Relaxed surfaces of Ta4CN (P-3m1)

Miller indices refer to the conventional cell with roughly a = 3.1 Å, c = 9.8 Å. A slab's termination, or an adsorbate's site, needn't be the most stable one. Unless it was free, the lattice is the bulk crystal's, which may come from another functional.

A (01-12) slab (5 C, 5 N and 20 Ta atoms), relaxed in r2SCAN:
30
Lattice="3.1032 0 0 0 11.1496 0 0 0 24.7035" pbc="T T F"
N 1.552 5.515 7.531
C 0 11.099 7.511
Ta 0 4.067 7.626
Ta 1.552 9.599 7.623
Ta 1.552 1.431 7.834
Ta 0 6.97 7.896
Ta 0 10.926 9.84
Ta 1.552 5.381 9.861
C 1.552 1.302 9.988
N 0 6.887 10.007
Ta 0 2.836 10.165
Ta 1.552 8.401 10.182
Ta 1.552 1.071 12.167
Ta 0 6.658 12.179
C 0 2.591 12.352
N 1.552 8.166 12.352
Ta 1.552 4.111 12.536
Ta 0 9.674 12.524
Ta 0 2.346 14.539
Ta 1.552 7.93 14.522
C 1.552 3.88 14.715
N 0 9.445 14.697
Ta 1.552 10.951 14.843
Ta 0 5.406 14.863
Ta 0 9.362 16.807
Ta 1.552 3.751 16.869
Ta 0 1.115 17.077
Ta 1.552 6.732 17.081
C 0 5.233 17.192
N 1.552 10.817 17.172

A (0001) slab (4 C, 4 N and 16 Ta atoms), relaxed in r2SCAN:
24
Lattice="3.1032 0 0 0 5.3749 0 0 0 34.437" pbc="T T F"
N 0 0.086 7.753
Ta 1.552 4.552 8.593
Ta 0 1.802 8.73
Ta 1.552 0.898 11.079
Ta 0 3.591 11.081
C 0 0.002 12.337
C 1.552 2.7 12.337
Ta 0 1.802 13.584
Ta 1.552 4.486 13.602
Ta 1.552 0.894 15.985
Ta 0 3.582 15.988
N 0 0.004 17.22
N 1.552 2.684 17.217
Ta 1.552 4.48 18.449
Ta 0 1.793 18.452
Ta 0 3.576 20.835
Ta 1.552 0.886 20.853
C 1.552 2.685 22.1
C 0 5.362 22.1
Ta 0 1.789 23.358
Ta 1.552 4.471 23.356
Ta 1.552 0.885 25.707
Ta 0 3.51 25.844
N 1.552 2.601 26.684

A (01-13) slab (10 C, 10 N and 40 Ta atoms), relaxed in r2SCAN:
60
Lattice="6.2064 0 0 -1.5516 12.6659 0 0 0 25.2634" pbc="T T F"
N -0.001 3.312 7.535
Ta 1.584 2.178 7.753
Ta 4.618 2.178 7.754
C -0.002 10.888 8.403
C 3.103 10.89 8.404
Ta 1.55 12.406 8.44
Ta 4.654 12.431 8.458
Ta 1.551 9.443 8.762
Ta 4.654 9.445 8.758
N 1.561 5.507 9.404
N 4.644 5.507 9.403
Ta -0.001 4.032 9.483
Ta -0.001 6.981 9.49
Ta 3.103 6.984 9.485
Ta 3.103 4.011 9.575
Ta 1.553 1.534 10.464
Ta 4.653 1.534 10.464
C 0 0.004 10.583
C 1.551 12.655 10.584
Ta -0.005 11.132 10.718
Ta 3.108 11.132 10.717
Ta 1.552 8.73 11.532
Ta 4.654 8.728 11.531
N 0.002 7.195 11.576
N 3.102 7.191 11.573
Ta 1.549 5.66 11.669
Ta 4.659 5.661 11.669
Ta 0 3.259 12.502
Ta 3.103 3.253 12.496
C 1.552 1.711 12.632
C 4.655 1.711 12.632
Ta 0 0.168 12.767
Ta 3.104 0.162 12.761
Ta 0.003 10.427 13.595
Ta 3.099 10.426 13.595
Ta 0 7.357 13.732
Ta 3.104 7.359 13.732
N 1.55 8.893 13.688
N 4.656 8.896 13.691
Ta 1.557 4.955 14.546
Ta 4.65 4.955 14.546
C 0 3.432 14.68
C 3.103 3.417 14.68
Ta 1.55 1.887 14.799
Ta 4.657 1.887 14.799
Ta 4.655 12.077 15.688
Ta 1.552 9.106 15.774
Ta 4.655 9.103 15.778
Ta 1.552 12.055 15.781
N -0.009 10.58 15.859
N 3.114 10.58 15.86
Ta 0 6.644 16.502
Ta 3.104 6.642 16.506
Ta 0.001 3.681 16.824
Ta 3.104 3.656 16.806
C 1.553 5.199 16.86
C 4.655 5.198 16.86
Ta 1.519 1.243 17.51
Ta 4.691 1.243 17.51
N 3.105 0.11 17.729

A (01-11) slab (10 C, 10 N and 40 Ta atoms), relaxed in r2SCAN:
60
Lattice="6.2064 0 0 -1.5516 10.1315 0 0 0 27.8558" pbc="T T F"
N 0 5.021 7.587
Ta 1.554 6.148 8.084
Ta 4.648 6.145 8.079
Ta 3.101 8.635 8.333
Ta 0 8.602 8.394
C 1.549 10.112 8.626
C 4.655 10.102 8.635
Ta 1.55 1.356 9.288
Ta 4.655 1.359 9.289
Ta -0.001 3.948 9.36
Ta 3.101 3.947 9.592
N 1.541 5.394 10.034
N 4.665 5.392 10.029
Ta -0.002 6.825 10.611
Ta 3.104 6.841 10.594
Ta 1.554 9.402 10.838
Ta 4.653 9.398 10.84
C 1.552 0.72 11.338
C 4.654 0.724 11.338
Ta 0 2.176 11.856
Ta 3.103 2.181 11.868
Ta 1.539 4.712 12.101
Ta 4.667 4.712 12.102
N 3.104 6.127 12.646
N -0.002 6.13 12.653
Ta 1.551 7.567 13.154
Ta 4.655 7.568 13.164
Ta 0.001 10.117 13.389
Ta 3.104 10.117 13.389
C 0 1.43 13.922
C 3.104 1.422 13.934
Ta 1.551 2.865 14.466
Ta 4.654 2.866 14.467
Ta 0.001 5.416 14.702
Ta 3.103 5.415 14.692
N 1.554 6.853 15.203
N 4.654 6.856 15.21
Ta 0.013 8.271 15.754
Ta 3.091 8.271 15.754
Ta 0 0.671 15.988
Ta 3.103 0.676 16
C 1.551 2.131 16.518
C 4.655 2.127 16.518
Ta -0.003 3.581 17.018
Ta 3.105 3.585 17.016
Ta 1.553 6.158 17.244
Ta 4.654 6.142 17.261
N 0.011 7.589 17.822
N 3.093 7.591 17.827
Ta 4.657 9.036 18.264
Ta 1.552 9.035 18.496
Ta 1.553 1.496 18.567
Ta 4.654 1.492 18.567
C 0.003 2.871 19.23
C 3.103 2.881 19.221
Ta 4.657 4.348 19.522
Ta 1.552 4.381 19.461
Ta -0.003 6.835 19.772
Ta 3.11 6.838 19.777
N 1.552 7.962 20.269
